Relaxed structures: amorphous Hf69Sc31 oxide

A learned potential made each cell by melting and quenching, and DFT then relaxed it at 0 K.

A cell of the glass, with its volume free (Hf24O63Sc10), relaxed in r2SCAN+rVV10:
97
Lattice="10.6742 0 0 0 10.6742 0 0 0 10.6742" pbc="T T T"
O 3.073 7.797 0.196
O 9.039 2.192 0.317
O 3.573 10.406 0.501
O 8.445 7.906 0.607
O 6.658 10.352 0.822
O 9.279 10.385 0.804
Hf 8.014 3.871 0.901
O 0.985 0.593 0.98
O 1.467 5.599 1.177
Hf 3.897 6.291 1.204
Hf 10.252 6.504 1.198
Sc 1.878 9.158 1.179
O 5.845 6.749 1.357
O 4.542 1.919 1.543
O 1.106 3.113 1.746
O 8.528 5.636 1.804
Hf 9.99 1.364 1.933
Hf 2.546 1.526 1.852
O 3.737 4.307 1.859
O 0.285 8.245 1.949
Sc 5.18 10.662 1.963
Sc 8.053 9.323 2.137
O 6.477 4.168 2.269
O 9.132 3.148 2.607
O 2.739 10.19 2.861
Hf 1.913 4.573 3.03
O 3.034 6.559 2.978
Sc 7.071 6.146 3.079
O 6.186 9.248 3.051
O 8.743 0.355 3.214
Hf 4.945 3.212 3.2
O 0.032 5.755 3.343
O 5.84 1.33 3.514
O 2.942 2.471 3.579
O 0.581 1.136 3.663
O 8.45 7.873 3.675
Hf 9.531 4.019 4.295
O 3.692 4.59 4.549
O 5.655 6.712 4.567
Hf 2.111 9.43 4.604
O 0.836 3.835 4.697
O 8.278 5.486 4.725
Hf 10.202 7.264 4.667
O 5.986 3.476 4.904
Hf 3.554 6.601 4.943
Hf 5.937 8.735 4.903
O 0.036 9.292 4.947
Hf 9.805 0.421 4.981
O 1.642 7.383 5.012
O 3.935 8.607 5.021
Hf 6.828 1.578 5.204
O 8.713 2.44 5.237
Sc 1.78 2.112 5.274
O 2.7 0.224 5.719
O 5.574 10.556 5.818
O 8.095 0.011 5.918
O 0.206 1.426 6.376
Hf 4.724 3.98 6.456
O 9.863 6.518 6.522
O 6.988 8.217 6.54
O 3.257 2.58 6.585
Sc 7.647 6.325 6.585
O 3.774 5.797 6.849
O 5.843 2.131 6.926
Hf 4.174 0.797 7.046
O 6.44 4.882 7.151
Sc 7.088 10.008 7.545
Sc 9.753 2.078 7.918
O 8.919 4.017 8.022
O 2.848 8.219 8.102
O 7.818 1.518 8.336
O 2.884 0.291 8.492
Hf 6.9 3.392 8.524
Hf 9.982 5.734 8.542
O 5.299 10.32 8.452
O 4.825 3.556 8.624
Hf 3.189 6.403 8.633
O 8.182 6.705 8.563
O 1.388 5.391 8.697
O 10.182 0.3 8.918
O 0.594 2.69 9.095
O 7.988 9.475 9.179
O 5.135 7.478 9.355
Hf 3.843 9.295 9.451
Hf 1.359 0.839 9.607
O 10.48 7.219 9.886
Hf 9.818 9.149 9.973
O 1.22 9.47 9.989
O 7.016 4.98 10.101
O 3.484 5.095 10.228
Hf 6.93 7 10.157
Sc 7.772 0.759 10.256
Hf 1.393 4.096 10.396
O 2.664 2.4 10.522
O 6.575 2.569 10.451
O 10.017 4.763 10.504
Sc 4.554 3.269 10.583

A cell of the glass, with its volume free (Hf24O63Sc10), relaxed in r2SCAN+rVV10:
97
Lattice="10.506 0 0 0 10.506 0 0 0 10.506" pbc="T T T"
O 0.308 7.563 0.069
O 0.817 4.949 0.202
O 3.115 6.469 0.278
O 5.848 6.932 0.332
Hf 9.452 2.675 0.821
O 5.649 4.597 0.75
O 5.611 9.255 0.825
O 8.298 9.149 0.997
Sc 5.192 2.602 1.089
O 1.072 2.515 1.226
O 3.193 8.938 1.37
O 7.507 2.875 1.465
O 8.328 6.437 1.495
Hf 10.36 6.065 1.676
O 6.197 0.846 1.755
Hf 4.062 5.734 1.843
Sc 6.861 7.863 1.828
O 1.081 10.279 1.871
O 3.626 1.421 2.22
Hf 7.284 4.725 2.222
O 9.374 4.255 2.269
O 9.452 1.401 2.478
Sc 9.584 9.818 2.453
Hf 4.76 10.15 2.521
O 3.337 4.108 2.568
O 0.074 7.915 2.665
Hf 1.67 1.556 2.832
O 5.784 6.178 2.901
O 5.866 3.307 3.138
Hf 1.929 8.649 3.105
Sc 7.242 1.724 3.168
O 2.854 6.813 3.222
O 6.025 8.773 3.418
O 0.694 5.319 3.458
O 8.222 10.345 3.841
O 3.266 9.925 3.946
O 7.852 5.206 4.147
Sc 4.169 3.375 4.181
O 5.636 0.767 4.298
O 0.431 2.562 4.278
O 0.405 10.201 4.339
Hf 9.665 4.349 4.532
O 2.863 1.895 4.789
O 8.094 2.654 4.927
Sc 6.186 6.23 4.899
Hf 9.465 1.101 4.996
Hf 1.761 6.148 5.004
O 1.682 8.135 5.094
Sc 6.968 9.506 5.232
Hf 4.136 0.444 5.572
O 5.348 4.356 5.593
O 10.242 6.089 5.552
O 2.698 4.437 5.662
O 7.485 7.589 5.681
O 4.449 6.729 5.913
Sc 1.52 2.67 6.23
O 5.173 9.325 6.171
O 8.32 0.12 6.338
Hf 0.83 9.511 6.295
O 10.314 3.661 6.445
O 0.243 0.929 6.671
Hf 6.66 3.156 6.703
O 2.712 9.991 6.833
O 5.099 1.721 6.917
O 7.902 4.902 6.943
Hf 8.883 6.808 6.914
Hf 3.953 5.168 7.22
O 2.311 6.705 7.17
Hf 3.867 8.244 7.257
O 10.029 8.425 7.309
O 8.095 2.405 7.821
O 2.584 2.376 7.879
O 5.598 4.276 8.176
Sc 9.12 0.663 8.267
Hf 9.35 4.013 8.256
O 10.261 5.842 8.293
O 4.742 6.822 8.507
O 2.572 4.744 8.727
Hf 4.071 1.243 8.801
O 7.85 6.955 8.756
O 4.604 9.649 8.838
O 7.781 9.708 8.838
O 2.453 8.324 9.123
Hf 1.504 6.398 9.219
O 10.437 2.664 9.295
O 10.394 9.96 9.388
Hf 6.558 5.529 9.497
Sc 9.074 8.363 9.657
O 2.383 0.721 9.838
O 5.793 1.551 9.778
Hf 1.873 3.155 9.858
O 8.2 4.396 9.928
O 3.754 2.787 10.236
Hf 4.324 8.119 10.216
O 8.599 1.189 10.312
Hf 6.954 0.081 10.399
Hf 1.497 9.627 10.409

A cell of the glass, with its volume free (Hf24O63Sc10), relaxed in r2SCAN+rVV10:
97
Lattice="10.8427 0 0 0 10.8427 0 0 0 10.8427" pbc="T T T"
O 9.257 1.047 0.02
Hf 7.311 1.135 0.351
O 0.856 2.041 0.609
Hf 5.458 4.536 0.714
O 4.492 6.412 0.731
O 3.014 8.453 0.728
O 9.913 4.038 0.753
Hf 5.072 8.439 0.808
O 9.979 8.892 0.904
O 7.072 3.118 0.979
Hf 8.049 7.923 0.957
O 7.264 9.913 0.953
Hf 2.405 6.464 1.122
O 1.846 10.643 1.147
O 7.158 5.792 1.166
Sc 10.701 0.262 1.317
O 1.958 4.403 1.44
O 4.165 2.964 1.455
O 6.151 0.986 2.017
Hf 0.247 3.269 2.248
O 1.311 7.634 2.447
O 6.482 7.98 2.447
O 8.936 6.972 2.528
O 4.594 9.519 2.529
Sc 2.476 9.42 2.69
O 10.092 1.533 2.755
O 5.487 4.61 2.776
Hf 10.323 8.29 3.018
Hf 6.3 2.668 3.116
O 3.14 6.016 3.055
Hf 6.817 10.216 3.052
Hf 3.404 4.002 3.164
Sc 7.281 5.887 3.286
O 8.818 9.79 3.295
O 0.543 10.093 3.342
O 1.837 2.678 3.464
O 7.85 3.844 3.533
O 10.733 4.381 3.873
Sc 4.998 8.112 4.176
O 7.258 1.163 4.277
O 4.73 2.776 4.416
O 3.054 8.427 4.469
Hf 10.018 0.261 4.561
Sc 1.974 6.781 4.626
O 5.982 6.475 4.761
O 10.827 7.564 4.785
O 6.07 9.637 4.845
O 8.602 5.828 5.037
Hf 9.104 3.793 5.1
O 2.838 4.456 5.102
Sc 1.11 3.356 5.319
O 10.23 2.097 5.364
O 8.709 10.333 5.943
Sc 6.878 0.277 6.086
O 0.377 10.56 6.231
Hf 4.04 3.251 6.307
Sc 6.943 5.847 6.375
Hf 10.159 6.501 6.353
O 2.363 2.064 6.477
O 10.568 4.526 6.468
O 1.487 6.41 6.509
O 7.843 3.912 6.612
O 5.298 1.679 7.108
O 5.56 4.318 7.179
O 8.328 7.116 7.211
Hf 1.623 0.513 7.476
O 7.959 1.315 7.59
Sc 9.466 0.017 7.74
O 3.139 4.534 7.665
O 5.804 6.943 7.738
O 6.283 9.907 7.8
O 3.214 10.257 8.013
Hf 7.002 2.992 8.165
O 10.695 6.847 8.283
Hf 7.21 8.242 8.446
O 0.093 1.274 8.479
Hf 1.586 5.695 8.473
Hf 4.915 0.296 8.618
Hf 4.646 5.533 8.633
O 8.981 9.236 8.911
O 3.136 6.755 9.053
O 8.679 3.449 9.256
O 0.946 9.611 9.327
O 1.258 3.858 9.502
O 6.185 1.584 9.643
O 6.454 4.697 9.636
O 3.097 1.23 9.736
Hf 10.549 8.078 9.835
Sc 10.441 2.636 9.893
O 3.992 4.262 10.134
O 8.927 6.774 10.317
O 6.55 7.893 10.32
O 4.712 9.939 10.292
Hf 2.627 10.056 10.281
O 0.988 6.645 10.546
Hf 8.37 4.855 10.706
Hf 2.634 2.933 10.781
